Relaxed surfaces of LaNb8O14 (Pbam)

Miller indices refer to the conventional cell with roughly a = 9.3 Å, b = 10.4 Å, c = 6.0 Å. A slab's termination, or an adsorbate's site, needn't be the most stable one. Unless it was free, the lattice is the bulk crystal's, which may come from another functional.

A (110) slab (4 La, 32 Nb and 56 O atoms), relaxed in RPBE with the first 56 atoms held:
92
Lattice="6.0379 0 0 0 13.968 0 0 0 29.5211" pbc="T T F"
O 3.019 6.473 10.931
Nb 0 4.338 10.978
Nb 1.392 7.941 10.95
Nb 4.646 7.941 10.95
O 3.019 2.325 11.29
O 3.019 9.309 11.29
Nb 0 0.312 11.602
Nb 1.392 10.678 11.63
Nb 4.646 10.678 11.63
O 3.019 12.145 11.649
O 0 12.119 12.149
O 1.457 4.619 12.547
O 4.581 4.619 12.547
Nb 1.392 2.511 12.688
Nb 4.646 2.511 12.688
Nb 3.019 5.994 12.818
O 1.476 7.316 13.017
O 4.561 7.316 13.017
O 1.476 0.387 13.079
O 4.561 0.387 13.079
Nb 0 8.775 13.256
O 1.457 10.302 13.709
O 4.581 10.302 13.709
O 3.019 2.366 14.149
O 0 2.866 14.178
Nb 3.019 0.438 14.415
La 0 5.428 14.761
O 3.019 5.428 14.761
La 0 12.412 14.761
O 3.019 12.412 14.761
Nb 3.019 10.419 15.106
O 0 7.991 15.343
O 3.019 8.491 15.372
O 1.457 0.554 15.812
O 4.581 0.554 15.812
Nb 0 2.082 16.265
O 1.476 10.469 16.442
O 4.561 10.469 16.442
O 1.476 3.541 16.504
O 4.561 3.541 16.504
Nb 3.019 4.863 16.703
Nb 1.392 8.346 16.833
Nb 4.646 8.346 16.833
O 1.457 6.238 16.975
O 4.581 6.238 16.975
O 0 12.705 17.372
Nb 1.392 0.179 17.891
Nb 4.646 0.179 17.891
Nb 0 10.545 17.919
O 3.019 12.679 17.872
O 3.019 1.547 18.231
O 3.019 8.531 18.231
Nb 0 6.518 18.543
Nb 1.392 2.916 18.571
Nb 4.646 2.916 18.571
O 3.019 4.384 18.59
O 3.019 13.145 7.909
O 3.019 2.325 8.087
La 0 13.298 8.295
O 0 1.672 8.397
Nb 3.019 4.118 8.525
O 1.434 8.371 9.015
O 4.604 8.371 9.015
Nb 0 9.617 9.287
O 1.356 4.295 9.407
O 4.682 4.295 9.407
O 1.421 11.346 9.471
O 4.617 11.346 9.471
Nb 3.019 12.472 9.631
Nb 1.411 2.132 9.83
Nb 4.627 2.132 9.83
O 1.425 0.037 10.054
O 4.613 0.037 10.054
O 0 6.462 10.758
O 0 4.379 19.018
O 1.58 10.808 19.459
O 4.458 10.808 19.459
Nb 3.019 12.205 19.635
Nb 1.355 8.784 19.7
Nb 4.683 8.784 19.7
O 1.54 13.583 19.976
O 4.498 13.583 19.976
O 1.41 6.511 20.108
O 4.628 6.511 20.108
Nb 0 1.033 20.171
O 1.329 2.608 20.658
O 4.709 2.608 20.658
Nb 3.019 6.658 21.135
O 0 8.892 21.105
La 0 4.281 21.342
O 3.019 8.542 21.3
O 3.019 5.525 22.536

A (110) slab (4 La, 32 Nb and 56 O atoms), relaxed in RPBE with the first 70 atoms held:
92
Lattice="6.0379 0 0 0 13.968 0 0 0 29.5211" pbc="T T F"
O 3.019 13.145 6.659
O 3.019 2.325 6.837
La 0 13.298 7.045
O 0 1.672 7.147
Nb 3.019 4.118 7.275
O 1.434 8.371 7.765
O 4.604 8.371 7.765
Nb 0 9.617 8.037
O 1.356 4.295 8.157
O 4.682 4.295 8.157
O 1.421 11.346 8.221
O 4.617 11.346 8.221
Nb 3.019 12.472 8.381
Nb 1.411 2.132 8.58
Nb 4.627 2.132 8.58
O 1.425 0.037 8.804
O 4.613 0.037 8.804
O 0 6.462 9.508
Nb 0 4.338 9.728
O 3.019 6.473 9.681
Nb 1.392 7.941 9.7
Nb 4.646 7.941 9.7
O 3.019 2.325 10.04
O 3.019 9.309 10.04
Nb 0 0.312 10.352
Nb 1.392 10.678 10.38
Nb 4.646 10.678 10.38
O 3.019 12.145 10.399
O 0 12.119 10.899
O 1.457 4.619 11.297
O 4.581 4.619 11.297
Nb 1.392 2.511 11.438
Nb 4.646 2.511 11.438
Nb 3.019 5.994 11.568
O 1.476 0.387 11.829
O 4.561 0.387 11.829
O 1.476 7.316 11.767
O 4.561 7.316 11.767
Nb 0 8.775 12.006
O 1.457 10.302 12.459
O 4.581 10.302 12.459
O 3.019 2.366 12.899
O 0 2.866 12.928
Nb 3.019 0.438 13.165
La 0 5.428 13.511
O 3.019 5.428 13.511
La 0 12.412 13.511
O 3.019 12.412 13.511
Nb 3.019 10.419 13.856
O 0 7.991 14.093
O 3.019 8.491 14.122
O 1.457 0.554 14.562
O 4.581 0.554 14.562
Nb 0 2.082 15.015
O 1.476 10.469 15.192
O 4.561 10.469 15.192
O 1.476 3.541 15.254
O 4.561 3.541 15.254
Nb 3.019 4.863 15.453
Nb 1.392 8.346 15.583
Nb 4.646 8.346 15.583
O 1.457 6.238 15.725
O 4.581 6.238 15.725
O 0 12.705 16.122
Nb 1.392 0.179 16.641
Nb 4.646 0.179 16.641
O 3.019 12.679 16.622
Nb 0 10.545 16.669
O 3.019 1.547 16.981
O 3.019 8.531 16.981
Nb 0 6.536 17.217
Nb 1.413 2.879 17.315
Nb 4.625 2.879 17.315
O 3.019 4.374 17.384
O 0 4.357 17.732
O 1.581 10.803 18.211
O 4.457 10.803 18.211
Nb 1.352 8.778 18.441
Nb 4.686 8.778 18.441
Nb 3.019 12.201 18.384
O 1.542 13.576 18.727
O 4.496 13.576 18.727
O 1.394 6.507 18.816
O 4.644 6.507 18.816
Nb 0 1.024 18.922
O 1.328 2.596 19.393
O 4.71 2.596 19.393
Nb 3.019 6.62 19.82
O 0 8.88 19.848
La 0 4.302 20.038
O 3.019 8.498 20.03
O 3.019 5.479 21.213

A (110) slab with O added as an adsorbate (4 La, 32 Nb and 57 O atoms), relaxed in RPBE with the first 70 atoms held:
93
Lattice="6.0379 0 0 0 13.968 0 0 0 29.5211" pbc="T T F"
O 3.019 5.525 5.735
La 0 4.281 6.93
O 3.019 8.542 6.971
Nb 3.019 6.658 7.136
O 0 8.892 7.166
O 1.329 2.608 7.613
O 4.709 2.608 7.613
Nb 0 1.033 8.1
O 1.41 6.511 8.163
O 4.628 6.511 8.163
O 1.54 13.583 8.295
O 4.498 13.583 8.295
Nb 1.355 8.784 8.571
Nb 4.683 8.784 8.571
Nb 3.019 12.205 8.636
O 1.58 10.808 8.812
O 4.458 10.808 8.812
O 0 4.379 9.253
Nb 1.392 2.916 9.7
Nb 4.646 2.916 9.7
O 3.019 4.384 9.681
Nb 0 6.518 9.728
O 3.019 1.547 10.04
O 3.019 8.531 10.04
Nb 1.392 0.179 10.38
Nb 4.646 0.179 10.38
Nb 0 10.545 10.352
O 3.019 12.679 10.399
O 0 12.705 10.899
O 1.457 6.238 11.297
O 4.581 6.238 11.297
Nb 1.392 8.346 11.438
Nb 4.646 8.346 11.438
Nb 3.019 4.863 11.568
O 1.476 3.541 11.767
O 4.561 3.541 11.767
O 1.476 10.469 11.829
O 4.561 10.469 11.829
Nb 0 2.082 12.006
O 1.457 0.554 12.459
O 4.581 0.554 12.459
O 0 7.991 12.928
O 3.019 8.491 12.899
Nb 3.019 10.419 13.165
La 0 5.428 13.511
O 3.019 5.428 13.511
La 0 12.412 13.511
O 3.019 12.412 13.511
Nb 3.019 0.438 13.856
O 3.019 2.366 14.122
O 0 2.866 14.093
O 1.457 10.302 14.562
O 4.581 10.302 14.562
Nb 0 8.775 15.015
O 1.476 0.387 15.192
O 4.561 0.387 15.192
O 1.476 7.316 15.254
O 4.561 7.316 15.254
Nb 3.019 5.994 15.453
Nb 1.392 2.511 15.583
Nb 4.646 2.511 15.583
O 1.457 4.619 15.725
O 4.581 4.619 15.725
O 0 12.119 16.122
Nb 1.392 10.678 16.641
Nb 4.646 10.678 16.641
O 3.019 12.145 16.622
Nb 0 0.312 16.669
O 3.019 2.325 16.981
O 3.019 9.309 16.981
Nb 0 4.363 17.299
O 3.019 6.402 17.39
Nb 1.418 7.915 17.425
Nb 4.62 7.915 17.425
O 0 6.474 17.578
O 1.425 0.028 18.215
O 4.613 0.028 18.215
Nb 1.384 2.139 18.401
Nb 4.654 2.139 18.401
Nb 3.019 12.484 18.646
O 1.412 4.248 18.776
O 4.625 4.248 18.776
O 1.429 11.342 18.798
O 4.609 11.342 18.798
Nb 0 9.655 19.002
O 1.444 8.399 19.309
O 4.594 8.399 19.309
O 0 1.68 19.859
O 3.019 2.34 19.931
Nb 3.019 4.256 19.904
La 0 13.346 20.002
O 3.019 13.154 20.362
O 3.019 4.926 21.498

A (110) slab with Cl added as an adsorbate (1 Cl, 4 La, 32 Nb and 56 O atoms), relaxed in RPBE with the first 70 atoms held:
93
Lattice="6.0379 0 0 0 13.968 0 0 0 29.5211" pbc="T T F"
O 3.019 5.525 5.735
La 0 4.281 6.93
O 3.019 8.542 6.971
Nb 3.019 6.658 7.136
O 0 8.892 7.166
O 1.329 2.608 7.613
O 4.709 2.608 7.613
Nb 0 1.033 8.1
O 1.41 6.511 8.163
O 4.628 6.511 8.163
O 1.54 13.583 8.295
O 4.498 13.583 8.295
Nb 1.355 8.784 8.571
Nb 4.683 8.784 8.571
Nb 3.019 12.205 8.636
O 1.58 10.808 8.812
O 4.458 10.808 8.812
O 0 4.379 9.253
Nb 1.392 2.916 9.7
Nb 4.646 2.916 9.7
O 3.019 4.384 9.681
Nb 0 6.518 9.728
O 3.019 1.547 10.04
O 3.019 8.531 10.04
Nb 1.392 0.179 10.38
Nb 4.646 0.179 10.38
Nb 0 10.545 10.352
O 3.019 12.679 10.399
O 0 12.705 10.899
O 1.457 6.238 11.297
O 4.581 6.238 11.297
Nb 1.392 8.346 11.438
Nb 4.646 8.346 11.438
Nb 3.019 4.863 11.568
O 1.476 3.541 11.767
O 4.561 3.541 11.767
O 1.476 10.469 11.829
O 4.561 10.469 11.829
Nb 0 2.082 12.006
O 1.457 0.554 12.459
O 4.581 0.554 12.459
O 0 7.991 12.928
O 3.019 8.491 12.899
Nb 3.019 10.419 13.165
La 0 5.428 13.511
O 3.019 5.428 13.511
La 0 12.412 13.511
O 3.019 12.412 13.511
Nb 3.019 0.438 13.856
O 3.019 2.366 14.122
O 0 2.866 14.093
O 1.457 10.302 14.562
O 4.581 10.302 14.562
Nb 0 8.775 15.015
O 1.476 0.387 15.192
O 4.561 0.387 15.192
O 1.476 7.316 15.254
O 4.561 7.316 15.254
Nb 3.019 5.994 15.453
Nb 1.392 2.511 15.583
Nb 4.646 2.511 15.583
O 1.457 4.619 15.725
O 4.581 4.619 15.725
O 0 12.119 16.122
Nb 1.392 10.678 16.641
Nb 4.646 10.678 16.641
O 3.019 12.145 16.622
Nb 0 0.312 16.669
O 3.019 2.325 16.981
O 3.019 9.309 16.981
Nb 0 4.374 17.263
O 3.019 6.408 17.389
Nb 1.415 7.92 17.413
Nb 4.623 7.92 17.413
O 0 6.458 17.572
O 1.429 0.027 18.213
O 4.609 0.027 18.213
Nb 1.371 2.11 18.394
Nb 4.667 2.11 18.394
Nb 3.019 12.477 18.639
O 1.471 4.279 18.771
O 4.567 4.279 18.771
O 1.422 11.347 18.808
O 4.616 11.347 18.808
Nb 0 9.645 19.001
O 1.438 8.382 19.311
O 4.6 8.382 19.311
Nb 3.019 4.235 19.837
O 0 1.678 19.868
O 3.019 2.397 20.021
La 0 13.288 19.977
O 3.019 13.179 20.353
Cl 3.019 5.336 21.887

A (110) slab (4 La, 32 Nb and 56 O atoms), relaxed in RPBE with the first 70 atoms held:
92
Lattice="6.0379 0 0 0 13.968 0 0 0 29.5211" pbc="T T F"
O 3.019 5.525 5.735
La 0 4.281 6.93
O 3.019 8.542 6.971
Nb 3.019 6.658 7.136
O 0 8.892 7.166
O 1.329 2.608 7.613
O 4.709 2.608 7.613
Nb 0 1.033 8.1
O 1.41 6.511 8.163
O 4.628 6.511 8.163
O 1.54 13.583 8.295
O 4.498 13.583 8.295
Nb 1.355 8.784 8.571
Nb 4.683 8.784 8.571
Nb 3.019 12.205 8.636
O 1.58 10.808 8.812
O 4.458 10.808 8.812
O 0 4.379 9.253
Nb 1.392 2.916 9.7
Nb 4.646 2.916 9.7
O 3.019 4.384 9.681
Nb 0 6.518 9.728
O 3.019 1.547 10.04
O 3.019 8.531 10.04
Nb 1.392 0.179 10.38
Nb 4.646 0.179 10.38
Nb 0 10.545 10.352
O 3.019 12.679 10.399
O 0 12.705 10.899
O 1.457 6.238 11.297
O 4.581 6.238 11.297
Nb 1.392 8.346 11.438
Nb 4.646 8.346 11.438
Nb 3.019 4.863 11.568
O 1.476 3.541 11.767
O 4.561 3.541 11.767
O 1.476 10.469 11.829
O 4.561 10.469 11.829
Nb 0 2.082 12.006
O 1.457 0.554 12.459
O 4.581 0.554 12.459
O 0 7.991 12.928
O 3.019 8.491 12.899
Nb 3.019 10.419 13.165
La 0 5.428 13.511
O 3.019 5.428 13.511
La 0 12.412 13.511
O 3.019 12.412 13.511
Nb 3.019 0.438 13.856
O 3.019 2.366 14.122
O 0 2.866 14.093
O 1.457 10.302 14.562
O 4.581 10.302 14.562
Nb 0 8.775 15.015
O 1.476 0.387 15.192
O 4.561 0.387 15.192
O 1.476 7.316 15.254
O 4.561 7.316 15.254
Nb 3.019 5.994 15.453
Nb 1.392 2.511 15.583
Nb 4.646 2.511 15.583
O 1.457 4.619 15.725
O 4.581 4.619 15.725
O 0 12.119 16.122
Nb 1.392 10.678 16.641
Nb 4.646 10.678 16.641
O 3.019 12.145 16.622
Nb 0 0.312 16.669
O 3.019 2.325 16.981
O 3.019 9.309 16.981
Nb 0 4.367 17.271
O 3.019 6.384 17.399
Nb 1.416 7.915 17.417
Nb 4.622 7.915 17.417
O 0 6.465 17.554
O 1.426 0.048 18.22
O 4.611 0.048 18.22
Nb 1.409 2.153 18.436
Nb 4.629 2.153 18.436
Nb 3.019 12.492 18.64
O 1.425 11.353 18.799
O 4.613 11.353 18.799
O 1.338 4.31 18.859
O 4.7 4.31 18.859
Nb 0 9.652 18.996
O 1.437 8.388 19.312
O 4.6 8.388 19.312
Nb 3.019 4.158 19.712
O 0 1.687 19.87
La 0 13.322 19.983
O 3.019 2.37 20.17
O 3.019 13.16 20.363

A (110) slab with H added as an adsorbate (1 H, 4 La, 32 Nb and 56 O atoms), relaxed in RPBE with the first 70 atoms held:
93
Lattice="6.0379 0 0 0 13.968 0 0 0 29.5211" pbc="T T F"
O 3.019 5.525 5.735
La 0 4.281 6.93
O 3.019 8.542 6.971
Nb 3.019 6.658 7.136
O 0 8.892 7.166
O 1.329 2.608 7.613
O 4.709 2.608 7.613
Nb 0 1.033 8.1
O 1.41 6.511 8.163
O 4.628 6.511 8.163
O 1.54 13.583 8.295
O 4.498 13.583 8.295
Nb 1.355 8.784 8.571
Nb 4.683 8.784 8.571
Nb 3.019 12.205 8.636
O 1.58 10.808 8.812
O 4.458 10.808 8.812
O 0 4.379 9.253
Nb 1.392 2.916 9.7
Nb 4.646 2.916 9.7
O 3.019 4.384 9.681
Nb 0 6.518 9.728
O 3.019 1.547 10.04
O 3.019 8.531 10.04
Nb 1.392 0.179 10.38
Nb 4.646 0.179 10.38
Nb 0 10.545 10.352
O 3.019 12.679 10.399
O 0 12.705 10.899
O 1.457 6.238 11.297
O 4.581 6.238 11.297
Nb 1.392 8.346 11.438
Nb 4.646 8.346 11.438
Nb 3.019 4.863 11.568
O 1.476 3.541 11.767
O 4.561 3.541 11.767
O 1.476 10.469 11.829
O 4.561 10.469 11.829
Nb 0 2.082 12.006
O 1.457 0.554 12.459
O 4.581 0.554 12.459
O 0 7.991 12.928
O 3.019 8.491 12.899
Nb 3.019 10.419 13.165
La 0 5.428 13.511
O 3.019 5.428 13.511
La 0 12.412 13.511
O 3.019 12.412 13.511
Nb 3.019 0.438 13.856
O 3.019 2.366 14.122
O 0 2.866 14.093
O 1.457 10.302 14.562
O 4.581 10.302 14.562
Nb 0 8.775 15.015
O 1.476 0.387 15.192
O 4.561 0.387 15.192
O 1.476 7.316 15.254
O 4.561 7.316 15.254
Nb 3.019 5.994 15.453
Nb 1.392 2.511 15.583
Nb 4.646 2.511 15.583
O 1.457 4.619 15.725
O 4.581 4.619 15.725
O 0 12.119 16.122
Nb 1.392 10.678 16.641
Nb 4.646 10.678 16.641
O 3.019 12.145 16.622
Nb 0 0.312 16.669
O 3.019 2.325 16.981
O 3.019 9.309 16.981
Nb 0 4.371 17.25
O 3.019 6.398 17.398
Nb 1.415 7.919 17.413
Nb 4.623 7.919 17.413
O 0 6.462 17.563
O 1.429 0.03 18.213
O 4.608 0.03 18.213
Nb 1.366 2.115 18.393
Nb 4.672 2.115 18.393
Nb 3.019 12.482 18.64
O 1.431 4.293 18.789
O 4.607 4.293 18.789
O 1.422 11.349 18.808
O 4.616 11.349 18.808
Nb 0 9.645 19.001
O 1.437 8.38 19.312
O 4.601 8.38 19.312
Nb 3.019 4.264 19.785
O 0 1.678 19.87
O 3.019 2.438 20.012
La 0 13.291 19.976
O 3.019 13.185 20.354
H 3.019 5.081 21.394

A (110) slab with N added as an adsorbate (4 La, 1 N, 32 Nb and 56 O atoms), relaxed in RPBE with the first 70 atoms held:
93
Lattice="6.0379 0 0 0 13.968 0 0 0 29.5211" pbc="T T F"
O 3.019 5.525 5.735
La 0 4.281 6.93
O 3.019 8.542 6.971
Nb 3.019 6.658 7.136
O 0 8.892 7.166
O 1.329 2.608 7.613
O 4.709 2.608 7.613
Nb 0 1.033 8.1
O 1.41 6.511 8.163
O 4.628 6.511 8.163
O 1.54 13.583 8.295
O 4.498 13.583 8.295
Nb 1.355 8.784 8.571
Nb 4.683 8.784 8.571
Nb 3.019 12.205 8.636
O 1.58 10.808 8.812
O 4.458 10.808 8.812
O 0 4.379 9.253
Nb 1.392 2.916 9.7
Nb 4.646 2.916 9.7
O 3.019 4.384 9.681
Nb 0 6.518 9.728
O 3.019 1.547 10.04
O 3.019 8.531 10.04
Nb 1.392 0.179 10.38
Nb 4.646 0.179 10.38
Nb 0 10.545 10.352
O 3.019 12.679 10.399
O 0 12.705 10.899
O 1.457 6.238 11.297
O 4.581 6.238 11.297
Nb 1.392 8.346 11.438
Nb 4.646 8.346 11.438
Nb 3.019 4.863 11.568
O 1.476 3.541 11.767
O 4.561 3.541 11.767
O 1.476 10.469 11.829
O 4.561 10.469 11.829
Nb 0 2.082 12.006
O 1.457 0.554 12.459
O 4.581 0.554 12.459
O 0 7.991 12.928
O 3.019 8.491 12.899
Nb 3.019 10.419 13.165
La 0 5.428 13.511
O 3.019 5.428 13.511
La 0 12.412 13.511
O 3.019 12.412 13.511
Nb 3.019 0.438 13.856
O 3.019 2.366 14.122
O 0 2.866 14.093
O 1.457 10.302 14.562
O 4.581 10.302 14.562
Nb 0 8.775 15.015
O 1.476 0.387 15.192
O 4.561 0.387 15.192
O 1.476 7.316 15.254
O 4.561 7.316 15.254
Nb 3.019 5.994 15.453
Nb 1.392 2.511 15.583
Nb 4.646 2.511 15.583
O 1.457 4.619 15.725
O 4.581 4.619 15.725
O 0 12.119 16.122
Nb 1.392 10.678 16.641
Nb 4.646 10.678 16.641
O 3.019 12.145 16.622
Nb 0 0.312 16.669
O 3.019 2.325 16.981
O 3.019 9.309 16.981
Nb 6.035 4.353 17.345
O 3.025 6.42 17.39
Nb 1.426 7.907 17.434
Nb 4.619 7.916 17.443
O 0.001 6.495 17.599
O 1.471 0.046 18.139
O 4.604 0.004 18.251
Nb 1.419 2.183 18.398
Nb 4.648 2.156 18.436
Nb 3.118 12.555 18.585
O 1.458 11.335 18.666
O 1.386 4.229 18.779
O 4.669 4.202 18.796
O 4.597 11.322 18.817
Nb 0.024 9.681 19.005
O 1.466 8.43 19.305
O 4.604 8.435 19.311
O 0.036 1.68 19.838
O 3.024 2.269 19.854
Nb 3.017 4.284 20.035
La 0.357 13.383 20.104
O 2.608 13.051 20.347
N 2.997 4.793 21.651

A (110) slab (4 La, 32 Nb and 56 O atoms), relaxed in RPBE with the first 70 atoms held:
92
Lattice="6.0379 0 0 0 13.968 0 0 0 29.5211" pbc="T T F"
O 3.019 5.525 5.735
La 0 4.281 6.93
O 3.019 8.542 6.971
Nb 3.019 6.658 7.136
O 0 8.892 7.166
O 1.329 2.608 7.613
O 4.709 2.608 7.613
Nb 0 1.033 8.1
O 1.41 6.511 8.163
O 4.628 6.511 8.163
O 1.54 13.583 8.295
O 4.498 13.583 8.295
Nb 1.355 8.784 8.571
Nb 4.683 8.784 8.571
Nb 3.019 12.205 8.636
O 1.58 10.808 8.812
O 4.458 10.808 8.812
O 0 4.379 9.253
Nb 1.392 2.916 9.7
Nb 4.646 2.916 9.7
O 3.019 4.384 9.681
Nb 0 6.518 9.728
O 3.019 1.547 10.04
O 3.019 8.531 10.04
Nb 1.392 0.179 10.38
Nb 4.646 0.179 10.38
Nb 0 10.545 10.352
O 3.019 12.679 10.399
O 0 12.705 10.899
O 1.457 6.238 11.297
O 4.581 6.238 11.297
Nb 1.392 8.346 11.438
Nb 4.646 8.346 11.438
Nb 3.019 4.863 11.568
O 1.476 3.541 11.767
O 4.561 3.541 11.767
O 1.476 10.469 11.829
O 4.561 10.469 11.829
Nb 0 2.082 12.006
O 1.457 0.554 12.459
O 4.581 0.554 12.459
O 0 7.991 12.928
O 3.019 8.491 12.899
Nb 3.019 10.419 13.165
La 0 5.428 13.511
O 3.019 5.428 13.511
La 0 12.412 13.511
O 3.019 12.412 13.511
Nb 3.019 0.438 13.856
O 3.019 2.366 14.122
O 0 2.866 14.093
O 1.457 10.302 14.562
O 4.581 10.302 14.562
Nb 0 8.775 15.015
O 1.476 0.387 15.192
O 4.561 0.387 15.192
O 1.476 7.316 15.254
O 4.561 7.316 15.254
Nb 3.019 5.994 15.453
Nb 1.392 2.511 15.583
Nb 4.646 2.511 15.583
O 1.457 4.619 15.725
O 4.581 4.619 15.725
O 0 12.119 16.122
Nb 1.392 10.678 16.641
Nb 4.646 10.678 16.641
O 3.019 12.145 16.622
Nb 0 0.312 16.669
O 3.019 2.325 16.981
O 3.019 9.309 16.981
Nb 0.002 4.368 17.273
O 3.021 6.392 17.396
Nb 1.415 7.916 17.412
Nb 4.623 7.921 17.427
O 6.037 6.468 17.557
O 1.473 0.075 18.136
O 4.609 0.037 18.266
Nb 1.426 2.166 18.421
Nb 4.653 2.138 18.453
Nb 3.109 12.528 18.577
O 1.456 11.355 18.693
O 1.368 4.318 18.844
O 4.61 11.34 18.843
O 4.714 4.306 18.87
Nb 0.021 9.666 18.99
O 1.447 8.397 19.307
O 4.615 8.396 19.316
Nb 3.035 4.147 19.721
O 0.048 1.696 19.863
La 0.343 13.312 20.055
O 3.04 2.354 20.173
O 2.591 13.103 20.344

A (110) slab with H added as an adsorbate (1 H, 4 La, 32 Nb and 56 O atoms), relaxed in r2SCAN with the first 70 atoms held:
93
Lattice="5.9779 0 0 0 13.7852 0 0 0 29.3299" pbc="T T F"
O 2.989 5.248 5.782
La 0 4.17 6.907
O 2.989 8.266 6.986
O 0 8.635 7.137
Nb 2.989 6.397 7.152
O 1.313 2.485 7.6
O 4.665 2.485 7.6
Nb 0 0.92 8.071
O 1.374 6.283 8.131
O 4.604 6.283 8.131
O 1.528 13.297 8.272
O 4.449 13.297 8.272
Nb 1.341 8.547 8.538
Nb 4.637 8.547 8.538
Nb 2.989 11.927 8.607
O 1.564 10.556 8.77
O 4.414 10.556 8.77
O 0 4.225 9.225
O 2.989 4.237 9.626
Nb 1.379 2.779 9.655
Nb 4.599 2.779 9.655
Nb 0 6.324 9.69
O 2.989 1.424 9.992
O 2.989 8.317 9.992
Nb 1.379 0.07 10.33
Nb 4.599 0.07 10.33
Nb 0 10.31 10.295
O 2.989 12.397 10.358
O 0 12.427 10.844
O 1.439 6.054 11.247
O 4.539 6.054 11.247
Nb 1.379 8.141 11.377
Nb 4.599 8.141 11.377
Nb 2.989 4.707 11.503
O 1.462 3.404 11.701
O 4.515 3.404 11.701
O 1.462 10.246 11.758
O 4.515 10.246 11.758
Nb 0 1.959 11.936
O 1.439 0.444 12.387
O 4.539 0.444 12.387
O 2.989 8.283 12.829
O 0 7.798 12.856
Nb 2.989 10.202 13.075
La 0 5.275 13.415
O 2.989 5.275 13.415
La 0 12.168 13.415
O 2.989 12.168 13.415
Nb 2.989 0.348 13.755
O 2.989 2.267 14.001
O 0 2.752 13.974
O 1.439 10.106 14.443
O 4.539 10.106 14.443
Nb 0 8.591 14.894
O 1.462 0.304 15.072
O 4.515 0.304 15.072
O 1.462 7.146 15.129
O 4.515 7.146 15.129
Nb 2.989 5.843 15.327
Nb 1.379 2.409 15.453
Nb 4.599 2.409 15.453
O 1.439 4.496 15.583
O 4.539 4.496 15.583
O 0 11.908 15.986
Nb 0 0.24 16.535
Nb 1.379 10.48 16.5
Nb 4.599 10.48 16.5
O 2.989 11.938 16.471
O 2.989 2.233 16.837
O 2.989 9.126 16.837
Nb 0 4.244 17.035
Nb 1.405 7.739 17.293
Nb 4.573 7.739 17.293
O 0 6.315 17.401
O 2.989 6.065 17.462
O 1.434 0.003 18.071
O 4.544 0.003 18.071
Nb 1.363 2.114 18.25
Nb 4.614 2.114 18.25
Nb 2.989 12.353 18.456
O 1.283 4.228 18.577
O 4.695 4.228 18.577
O 1.408 11.172 18.616
O 4.57 11.172 18.616
Nb 0 9.5 18.806
Nb 2.989 4.653 19.194
O 1.425 8.233 19.155
O 4.553 8.233 19.155
O 2.989 2.804 19.632
O 0 1.624 19.688
La 0 13.096 19.819
O 2.989 12.991 20.178
H 2.989 5.461 20.77

A (110) slab (4 La, 32 Nb and 56 O atoms), relaxed in r2SCAN with the first 70 atoms held:
92
Lattice="5.9779 0 0 0 13.7852 0 0 0 29.3299" pbc="T T F"
O 2.989 5.248 5.782
La 0 4.17 6.907
O 2.989 8.266 6.986
O 0 8.635 7.137
Nb 2.989 6.397 7.152
O 1.313 2.485 7.6
O 4.665 2.485 7.6
Nb 0 0.92 8.071
O 1.374 6.283 8.131
O 4.604 6.283 8.131
O 1.528 13.297 8.272
O 4.449 13.297 8.272
Nb 1.341 8.547 8.538
Nb 4.637 8.547 8.538
Nb 2.989 11.927 8.607
O 1.564 10.556 8.77
O 4.414 10.556 8.77
O 0 4.225 9.225
O 2.989 4.237 9.626
Nb 1.379 2.779 9.655
Nb 4.599 2.779 9.655
Nb 0 6.324 9.69
O 2.989 1.424 9.992
O 2.989 8.317 9.992
Nb 1.379 0.07 10.33
Nb 4.599 0.07 10.33
Nb 0 10.31 10.295
O 2.989 12.397 10.358
O 0 12.427 10.844
O 1.439 6.054 11.247
O 4.539 6.054 11.247
Nb 1.379 8.141 11.377
Nb 4.599 8.141 11.377
Nb 2.989 4.707 11.503
O 1.462 3.404 11.701
O 4.515 3.404 11.701
O 1.462 10.246 11.758
O 4.515 10.246 11.758
Nb 0 1.959 11.936
O 1.439 0.444 12.387
O 4.539 0.444 12.387
O 2.989 8.283 12.829
O 0 7.798 12.856
Nb 2.989 10.202 13.075
La 0 5.275 13.415
O 2.989 5.275 13.415
La 0 12.168 13.415
O 2.989 12.168 13.415
Nb 2.989 0.348 13.755
O 2.989 2.267 14.001
O 0 2.752 13.974
O 1.439 10.106 14.443
O 4.539 10.106 14.443
Nb 0 8.591 14.894
O 1.462 0.304 15.072
O 4.515 0.304 15.072
O 1.462 7.146 15.129
O 4.515 7.146 15.129
Nb 2.989 5.843 15.327
Nb 1.379 2.409 15.453
Nb 4.599 2.409 15.453
O 1.439 4.496 15.583
O 4.539 4.496 15.583
O 0 11.908 15.986
Nb 0 0.24 16.535
Nb 1.379 10.48 16.5
Nb 4.599 10.48 16.5
O 2.989 11.938 16.471
O 2.989 2.233 16.837
O 2.989 9.126 16.837
Nb 0 4.244 17.056
Nb 1.403 7.743 17.294
Nb 4.574 7.743 17.294
O 2.989 6.067 17.427
O 0 6.322 17.397
O 1.428 0.017 18.075
O 4.55 0.017 18.075
Nb 1.385 2.146 18.267
Nb 4.593 2.146 18.267
Nb 2.989 12.364 18.455
O 1.218 4.234 18.648
O 4.76 4.234 18.648
O 1.41 11.177 18.61
O 4.568 11.177 18.61
Nb 0 9.505 18.807
Nb 2.989 4.613 19.132
O 1.425 8.235 19.156
O 4.553 8.235 19.156
O 0 1.634 19.682
O 2.989 2.767 19.653
La 0 13.119 19.823
O 2.989 12.988 20.18
